Relaxed structures: Fm-3m LiCl(100) on Cmcm CaPtO3(110)

6 cells of LiCl(100) on 2 of CaPtO3(110), with [001] along [1-10]; the film is strained by +1.7% and −3.5% in the plane and +1.0% along its normal. The learned potential PET-MAD placed the film on the substrate, for up to three pairs of terminations. DFT then relaxed up to 6 Å on each side of the interface, with the rest of the substrate held and the rest of the film rigid, and the same atoms of each slab alone.

The interface (32 Ca, 48 Cl, 48 Li, 96 O and 32 Pt atoms), relaxed in r2SCAN+rVV10:
256
Lattice="5.169 0 0 0 14.7138 0 0 0 57.6" pbc="T T F"
O 3.294 3.848 6.812
O 3.296 7.208 6.811
O 3.294 11.205 6.812
O 3.296 14.565 6.811
Ca 4.43 1.849 7.234
Ca 4.43 9.206 7.234
O 1.185 5.524 7.528
O 1.185 12.881 7.528
Pt 1.821 3.723 7.989
Pt 1.823 7.325 7.988
Pt 1.821 11.08 7.989
Pt 1.823 14.682 7.988
O 2.482 1.846 8.285
Ca 4.245 5.526 8.257
O 2.482 9.203 8.285
Ca 4.245 12.883 8.257
O 5.115 0.323 9.03
O 5.117 3.361 9.029
O 5.115 7.68 9.03
O 5.117 10.718 9.029
O 2.249 3.977 9.911
O 2.246 7.058 9.909
O 2.249 11.333 9.911
O 2.246 14.415 9.909
Ca 3.471 1.84 10.272
Ca 3.471 9.197 10.272
O 4.982 5.518 10.583
O 4.982 12.875 10.583
Pt 0.562 3.679 10.946
Pt 0.561 7.355 10.946
Pt 0.562 11.036 10.946
Pt 0.561 14.712 10.946
O 1.331 1.838 11.221
O 1.331 9.195 11.221
Ca 2.967 5.518 11.642
Ca 2.967 12.875 11.642
O 4.042 0.347 12.061
O 4.042 3.331 12.061
O 4.042 7.704 12.061
O 4.042 10.688 12.061
O 1.294 4.026 12.834
O 1.294 7.009 12.834
O 1.294 11.383 12.834
O 1.294 14.366 12.834
Ca 2.44 1.839 13.199
Ca 2.44 9.196 13.199
O 3.996 5.518 13.695
O 3.996 12.875 13.695
Pt 4.775 0 13.944
Pt 4.775 3.679 13.944
Pt 4.775 7.357 13.944
Pt 4.775 11.035 13.944
O 0.385 1.839 14.193
O 0.385 9.196 14.193
Ca 1.94 5.518 14.689
Ca 1.94 12.875 14.689
O 3.087 0.347 15.054
O 3.087 3.331 15.054
O 3.087 7.704 15.054
O 3.087 10.688 15.054
O 0.339 4.026 15.827
O 0.339 7.009 15.827
O 0.339 11.383 15.827
O 0.339 14.366 15.827
Ca 1.485 1.839 16.193
Ca 1.485 9.196 16.193
O 3.041 5.518 16.689
O 3.041 12.875 16.689
Pt 3.82 0 16.937
Pt 3.82 3.679 16.937
Pt 3.82 7.357 16.937
Pt 3.82 11.035 16.937
O 4.599 1.839 17.186
O 4.599 9.196 17.186
Ca 0.986 5.518 17.682
Ca 0.986 12.875 17.682
O 2.132 0.347 18.048
O 2.132 3.331 18.048
O 2.132 7.704 18.048
O 2.132 10.688 18.048
O 4.553 4.026 18.82
O 4.553 7.009 18.82
O 4.553 11.383 18.82
O 4.553 14.366 18.82
Ca 0.53 1.839 19.186
Ca 0.53 9.196 19.186
O 2.086 5.518 19.682
O 2.086 12.875 19.682
Pt 2.865 0 19.931
Pt 2.865 3.679 19.931
Pt 2.865 7.357 19.931
Pt 2.865 11.035 19.931
O 3.644 1.839 20.179
O 3.644 9.196 20.179
Ca 0.03 5.518 20.676
Ca 0.03 12.875 20.676
O 1.177 0.347 21.041
O 1.177 3.331 21.041
O 1.177 7.704 21.041
O 1.177 10.688 21.041
O 3.598 4.026 21.814
O 3.598 7.009 21.814
O 3.598 11.383 21.814
O 3.598 14.366 21.814
Ca 4.744 1.839 22.179
Ca 4.744 9.196 22.179
O 1.131 5.518 22.676
O 1.131 12.875 22.676
Pt 1.91 0 22.924
Pt 1.91 3.679 22.924
Pt 1.91 7.357 22.924
Pt 1.91 11.035 22.924
O 2.689 1.839 23.173
O 2.689 9.196 23.173
Ca 4.245 5.518 23.669
Ca 4.245 12.875 23.669
O 0.222 0.347 24.035
O 0.222 3.331 24.035
O 0.222 7.704 24.035
O 0.222 10.688 24.035
O 2.659 4.027 24.797
O 2.622 7.022 24.811
O 2.622 11.371 24.811
O 2.659 14.365 24.797
Ca 3.775 1.839 25.162
Ca 3.734 9.196 25.236
O 0.173 5.515 25.656
O 0.174 12.877 25.656
Pt 0.981 3.688 25.89
Pt 0.932 7.36 25.934
Pt 0.932 11.033 25.933
Pt 0.982 14.705 25.889
O 1.748 1.84 26.179
O 1.692 9.196 26.249
Ca 3.245 5.579 26.633
Ca 3.245 12.814 26.632
O 4.502 0.325 26.962
O 4.502 3.354 26.962
O 4.429 7.702 27.059
O 4.429 10.691 27.059
O 1.712 4.011 27.768
O 1.648 6.995 27.799
O 1.648 11.399 27.799
O 1.712 14.382 27.767
Ca 2.651 1.84 28.302
Ca 2.562 9.197 28.429
O 4.377 5.47 28.57
O 4.378 12.923 28.57
Pt 5.101 0.062 28.831
Pt 5.101 3.618 28.832
Pt 5.089 7.309 28.921
Pt 5.09 11.085 28.921
O 0.641 1.84 29.294
O 0.502 9.197 29.408
Ca 2.457 5.376 29.671
Ca 2.457 13.019 29.67
O 3.578 0.349 29.943
O 3.577 3.332 29.943
O 3.382 7.605 29.945
O 3.383 10.79 29.945
Li 4.277 9.197 30.774
Li 3.791 1.841 31.104
Cl 0.603 6.73 31.143
Cl 0.604 11.664 31.142
Li 3.043 7.205 31.844
Li 3.051 11.196 31.844
Cl 2.959 4.832 32.517
Cl 2.959 13.57 32.515
Cl 0.42 1.846 32.617
Li 0.149 4.178 32.87
Cl 3.216 9.2 32.87
Li 0.148 14.228 32.871
Li 0.399 1.849 35.227
Cl 0.377 4.372 35.219
Cl 0.377 14.04 35.22
Cl 2.972 1.849 35.335
Li 2.939 4.34 35.329
Li 3.014 9.206 35.312
Li 2.939 14.073 35.333
Cl 2.984 6.752 35.442
Cl 0.441 9.206 35.406
Cl 2.985 11.66 35.441
Li 0.399 6.854 35.562
Li 0.401 11.559 35.562
Cl 0.396 1.849 37.937
Li 2.98 1.849 37.937
Li 0.396 4.301 37.937
Cl 2.98 4.301 37.937
Cl 0.396 6.754 37.937
Li 2.98 6.754 37.937
Li 0.396 9.206 37.937
Cl 2.98 9.206 37.937
Cl 0.396 11.658 37.937
Li 2.98 11.658 37.937
Li 0.396 14.111 37.937
Cl 2.98 14.111 37.937
Li 0.396 1.849 40.502
Cl 2.98 1.849 40.502
Cl 0.396 4.301 40.502
Li 2.98 4.301 40.502
Li 0.396 6.754 40.502
Cl 2.98 6.754 40.502
Cl 0.396 9.206 40.502
Li 2.98 9.206 40.502
Li 0.396 11.658 40.502
Cl 2.98 11.658 40.502
Cl 0.396 14.111 40.502
Li 2.98 14.111 40.502
Cl 0.396 1.849 43.068
Li 2.98 1.849 43.068
Li 0.396 4.301 43.068
Cl 2.98 4.301 43.068
Cl 0.396 6.754 43.068
Li 2.98 6.754 43.068
Li 0.396 9.206 43.068
Cl 2.98 9.206 43.068
Cl 0.396 11.658 43.068
Li 2.98 11.658 43.068
Li 0.396 14.111 43.068
Cl 2.98 14.111 43.068
Li 0.396 1.849 45.634
Cl 2.98 1.849 45.634
Cl 0.396 4.301 45.634
Li 2.98 4.301 45.634
Li 0.396 6.754 45.634
Cl 2.98 6.754 45.634
Cl 0.396 9.206 45.634
Li 2.98 9.206 45.634
Li 0.396 11.658 45.634
Cl 2.98 11.658 45.634
Cl 0.396 14.111 45.634
Li 2.98 14.111 45.634
Cl 0.395 1.848 48.171
Li 2.993 1.852 48.236
Li 0.409 4.305 48.236
Cl 2.98 4.3 48.171
Cl 0.395 6.753 48.171
Li 2.993 6.757 48.236
Li 0.409 9.209 48.236
Cl 2.98 9.205 48.171
Cl 0.395 11.657 48.171
Li 2.993 11.662 48.236
Li 0.409 14.114 48.236
Cl 2.98 14.11 48.171
Li 0.4 1.851 50.61
Li 2.984 4.303 50.61
Li 0.4 6.755 50.61
Li 2.984 9.208 50.61
Li 0.4 11.66 50.61
Li 2.984 14.112 50.61
Cl 2.984 1.848 50.794
Cl 0.4 4.301 50.794
Cl 2.984 6.753 50.794
Cl 0.4 9.205 50.794
Cl 2.984 11.657 50.794
Cl 0.4 14.11 50.794

The strained slab of Fm-3m LiCl(100) alone (48 Cl and 48 Li atoms), relaxed in r2SCAN+rVV10:
96
Lattice="5.169 0 0 0 14.7138 0 0 0 32" pbc="T T F"
Cl 0.385 1.854 6.992
Cl 2.972 4.307 6.99
Cl 0.383 6.76 6.989
Cl 2.973 9.218 6.992
Cl 0.389 11.664 6.993
Cl 2.965 14.113 6.992
Li 2.973 1.855 7.186
Li 0.375 4.312 7.186
Li 2.963 6.755 7.185
Li 0.389 9.216 7.187
Li 2.957 11.663 7.192
Li 0.375 14.119 7.186
Li 0.384 1.858 9.536
Li 2.969 4.307 9.539
Li 0.376 6.763 9.535
Li 2.968 9.213 9.535
Li 0.379 11.669 9.542
Li 2.964 14.12 9.532
Cl 2.97 1.856 9.613
Cl 0.39 4.306 9.615
Cl 2.969 6.761 9.612
Cl 0.383 9.211 9.615
Cl 2.97 11.665 9.622
Cl 0.379 14.119 9.615
Cl 0.383 1.856 12.154
Li 2.967 1.856 12.154
Li 0.383 4.308 12.154
Cl 2.967 4.308 12.154
Cl 0.383 6.76 12.154
Li 2.967 6.76 12.154
Li 0.383 9.213 12.154
Cl 2.967 9.213 12.154
Cl 0.383 11.665 12.154
Li 2.967 11.665 12.154
Li 0.383 14.117 12.154
Cl 2.967 14.117 12.154
Li 0.383 1.856 14.719
Cl 2.967 1.856 14.719
Cl 0.383 4.308 14.719
Li 2.967 4.308 14.719
Li 0.383 6.76 14.719
Cl 2.967 6.76 14.719
Cl 0.383 9.213 14.719
Li 2.967 9.213 14.719
Li 0.383 11.665 14.719
Cl 2.967 11.665 14.719
Cl 0.383 14.117 14.719
Li 2.967 14.117 14.719
Cl 0.383 1.856 17.285
Li 2.967 1.856 17.285
Li 0.383 4.308 17.285
Cl 2.967 4.308 17.285
Cl 0.383 6.76 17.285
Li 2.967 6.76 17.285
Li 0.383 9.213 17.285
Cl 2.967 9.213 17.285
Cl 0.383 11.665 17.285
Li 2.967 11.665 17.285
Li 0.383 14.117 17.285
Cl 2.967 14.117 17.285
Li 0.383 1.856 19.851
Cl 2.967 1.856 19.851
Cl 0.383 4.308 19.851
Li 2.967 4.308 19.851
Li 0.383 6.76 19.851
Cl 2.967 6.76 19.851
Cl 0.383 9.213 19.851
Li 2.967 9.213 19.851
Li 0.383 11.665 19.851
Cl 2.967 11.665 19.851
Cl 0.383 14.117 19.851
Li 2.967 14.117 19.851
Cl 0.382 1.855 22.388
Cl 2.967 4.307 22.388
Cl 0.382 6.759 22.388
Cl 2.967 9.212 22.388
Cl 0.382 11.664 22.388
Cl 2.967 14.116 22.388
Li 2.98 1.859 22.453
Li 0.396 4.311 22.453
Li 2.98 6.764 22.453
Li 0.396 9.216 22.453
Li 2.98 11.668 22.453
Li 0.396 14.12 22.453
Li 0.387 1.858 24.827
Li 2.971 4.31 24.827
Li 0.387 6.762 24.827
Li 2.971 9.214 24.827
Li 0.387 11.667 24.827
Li 2.971 14.119 24.827
Cl 2.971 1.855 25.011
Cl 0.387 4.307 25.011
Cl 2.971 6.76 25.011
Cl 0.387 9.212 25.011
Cl 2.971 11.664 25.011
Cl 0.387 14.116 25.011

The interface (32 Ca, 48 Cl, 48 Li, 96 O and 32 Pt atoms), relaxed in r2SCAN+rVV10:
256
Lattice="5.169 0 0 0 14.7138 0 0 0 57.6" pbc="T T F"
O 0.733 0.929 6.592
O 0.733 8.285 6.592
O 3.147 4.321 7.149
O 3.147 11.678 7.149
Ca 4.322 2.398 7.261
Ca 4.322 9.755 7.261
O 0.853 5.71 7.847
O 0.853 13.067 7.847
Pt 1.425 0.264 8.212
Pt 1.425 7.621 8.212
Pt 1.645 3.95 8.277
Pt 1.645 11.307 8.277
O 2.377 2.01 8.385
O 2.377 9.367 8.385
Ca 4.006 5.598 8.867
Ca 4.006 12.955 8.867
O 5.011 3.416 9.34
O 5.011 10.773 9.34
O 5.018 0.347 9.418
O 5.018 7.704 9.418
O 2.263 7.033 10.111
O 2.263 14.39 10.111
O 2.223 3.99 10.181
O 2.223 11.347 10.181
Ca 3.392 1.832 10.45
Ca 3.392 9.189 10.45
O 4.973 5.515 10.977
O 4.973 12.872 10.977
Pt 0.545 3.674 11.249
Pt 0.545 11.031 11.249
Pt 0.584 7.351 11.259
Pt 0.584 14.708 11.259
O 1.341 1.837 11.486
O 1.341 9.194 11.486
Ca 2.92 5.553 11.959
Ca 2.92 12.91 11.959
O 4.042 0.347 12.352
O 4.042 3.331 12.352
O 4.042 7.704 12.352
O 4.042 10.688 12.352
O 1.294 4.026 13.125
O 1.294 7.009 13.125
O 1.294 11.383 13.125
O 1.294 14.366 13.125
Ca 2.44 1.839 13.49
Ca 2.44 9.196 13.49
O 3.996 5.518 13.986
O 3.996 12.875 13.986
Pt 4.775 0 14.235
Pt 4.775 3.679 14.235
Pt 4.775 7.357 14.235
Pt 4.775 11.035 14.235
O 0.385 1.839 14.484
O 0.385 9.196 14.484
Ca 1.94 5.518 14.98
Ca 1.94 12.875 14.98
O 3.087 0.347 15.345
O 3.087 3.331 15.345
O 3.087 7.704 15.345
O 3.087 10.688 15.345
O 0.339 4.026 16.118
O 0.339 7.009 16.118
O 0.339 11.383 16.118
O 0.339 14.366 16.118
Ca 1.485 1.839 16.484
Ca 1.485 9.196 16.484
O 3.041 5.518 16.98
O 3.041 12.875 16.98
Pt 3.82 0 17.228
Pt 3.82 3.679 17.228
Pt 3.82 7.357 17.228
Pt 3.82 11.035 17.228
O 4.599 1.839 17.477
O 4.599 9.196 17.477
Ca 0.986 5.518 17.973
Ca 0.986 12.875 17.973
O 2.132 0.347 18.339
O 2.132 3.331 18.339
O 2.132 7.704 18.339
O 2.132 10.688 18.339
O 4.553 4.026 19.111
O 4.553 7.009 19.111
O 4.553 11.383 19.111
O 4.553 14.366 19.111
Ca 0.53 1.839 19.477
Ca 0.53 9.196 19.477
O 2.086 5.518 19.973
O 2.086 12.875 19.973
Pt 2.865 0 20.222
Pt 2.865 3.679 20.222
Pt 2.865 7.357 20.222
Pt 2.865 11.035 20.222
O 3.644 1.839 20.47
O 3.644 9.196 20.47
Ca 0.03 5.518 20.967
Ca 0.03 12.875 20.967
O 1.177 0.347 21.332
O 1.177 3.331 21.332
O 1.177 7.704 21.332
O 1.177 10.688 21.332
O 3.598 4.026 22.105
O 3.598 7.009 22.105
O 3.598 11.383 22.105
O 3.598 14.366 22.105
Ca 4.744 1.839 22.47
Ca 4.744 9.196 22.47
O 1.131 5.518 22.967
O 1.131 12.875 22.967
Pt 1.91 0 23.215
Pt 1.91 3.679 23.215
Pt 1.91 7.357 23.215
Pt 1.91 11.035 23.215
O 2.689 1.839 23.464
O 2.689 9.196 23.464
Ca 4.245 5.518 23.96
Ca 4.245 12.875 23.96
O 0.222 0.347 24.326
O 0.222 3.331 24.326
O 0.222 7.704 24.326
O 0.222 10.688 24.326
O 2.629 4.04 25.098
O 2.639 7.015 25.088
O 2.652 11.386 25.092
O 2.65 14.37 25.079
Ca 3.784 1.841 25.461
Ca 3.79 9.189 25.468
O 0.159 5.534 25.978
O 0.198 12.873 25.958
Pt 0.958 0.009 26.166
Pt 0.943 3.698 26.207
Pt 0.95 7.374 26.187
Pt 0.984 11.039 26.21
O 1.714 1.857 26.407
O 1.743 9.204 26.451
Ca 3.287 5.502 27.009
Ca 3.336 12.842 26.979
O 4.43 0.319 27.27
O 4.434 3.341 27.308
O 4.429 7.699 27.302
O 4.516 10.685 27.362
O 1.7 7.062 28.026
O 1.739 14.408 27.988
O 1.657 4.048 28.092
O 1.775 11.375 28.063
Ca 2.778 1.854 28.422
Ca 2.84 9.229 28.484
O 4.499 12.786 29
O 4.365 5.465 29.066
Pt 0.142 14.573 29.129
Pt 5.111 3.568 29.216
Pt 0.117 7.226 29.176
Pt 0.084 10.917 29.236
O 0.76 1.746 29.427
O 0.843 9.063 29.528
O 3.545 10.55 30.148
Ca 2.539 12.618 30.125
O 3.422 3.05 30.155
Ca 2.433 5.168 30.231
O 1.057 14.223 30.792
O 0.957 6.788 30.861
Li 1.061 1.328 31.242
Li 1.365 8.572 31.41
Cl 0.585 3.699 31.461
Cl 0.891 11.036 31.515
Li 3.424 2.931 32.075
Li 3.772 10.626 32.053
Li 5.003 6.374 32.389
Cl 3.685 8.377 32.393
Cl 3.592 12.981 32.586
Cl 3.114 5.108 32.82
Li 1.324 13.839 32.834
Cl 2.124 1.35 33.172
Cl 1.504 13.447 35.413
Cl 1.581 8.618 35.473
Li 1.639 1.35 35.608
Li 4.139 8.612 35.644
Cl 4.154 11.039 35.554
Li 4.098 13.526 35.624
Cl 4.264 1.265 35.68
Cl 1.604 3.774 35.681
Cl 4.271 6.211 35.683
Li 4.184 3.737 35.781
Li 1.714 6.17 35.781
Li 1.57 11.023 35.771
Cl 1.609 1.272 38.19
Li 4.194 1.272 38.19
Li 1.609 3.724 38.19
Cl 4.194 3.724 38.19
Cl 1.609 6.176 38.19
Li 4.194 6.176 38.19
Li 1.609 8.629 38.19
Cl 4.194 8.629 38.19
Cl 1.609 11.081 38.19
Li 4.194 11.081 38.19
Li 1.609 13.533 38.19
Cl 4.194 13.533 38.19
Li 1.609 1.272 40.755
Cl 4.194 1.272 40.755
Cl 1.609 3.724 40.755
Li 4.194 3.724 40.755
Li 1.609 6.176 40.755
Cl 4.194 6.176 40.755
Cl 1.609 8.629 40.755
Li 4.194 8.629 40.755
Li 1.609 11.081 40.755
Cl 4.194 11.081 40.755
Cl 1.609 13.533 40.755
Li 4.194 13.533 40.755
Cl 1.609 1.272 43.321
Li 4.194 1.272 43.321
Li 1.609 3.724 43.321
Cl 4.194 3.724 43.321
Cl 1.609 6.176 43.321
Li 4.194 6.176 43.321
Li 1.609 8.629 43.321
Cl 4.194 8.629 43.321
Cl 1.609 11.081 43.321
Li 4.194 11.081 43.321
Li 1.609 13.533 43.321
Cl 4.194 13.533 43.321
Li 1.609 1.272 45.887
Cl 4.194 1.272 45.887
Cl 1.609 3.724 45.887
Li 4.194 3.724 45.887
Li 1.609 6.176 45.887
Cl 4.194 6.176 45.887
Cl 1.609 8.629 45.887
Li 4.194 8.629 45.887
Li 1.609 11.081 45.887
Cl 4.194 11.081 45.887
Cl 1.609 13.533 45.887
Li 4.194 13.533 45.887
Cl 1.609 1.271 48.424
Cl 4.193 3.723 48.424
Cl 1.609 6.175 48.424
Cl 4.193 8.627 48.424
Cl 1.609 11.08 48.424
Cl 4.193 13.532 48.424
Li 4.207 1.275 48.489
Li 1.622 3.727 48.489
Li 4.207 6.179 48.489
Li 1.622 8.632 48.489
Li 4.207 11.084 48.489
Li 1.622 13.536 48.489
Li 1.614 1.273 50.863
Li 4.198 3.726 50.863
Li 1.614 6.178 50.863
Li 4.198 8.63 50.863
Li 1.614 11.083 50.863
Li 4.198 13.535 50.863
Cl 4.198 1.271 51.047
Cl 1.613 3.723 51.047
Cl 4.198 6.175 51.047
Cl 1.613 8.628 51.047
Cl 4.198 11.08 51.047
Cl 1.613 13.532 51.047
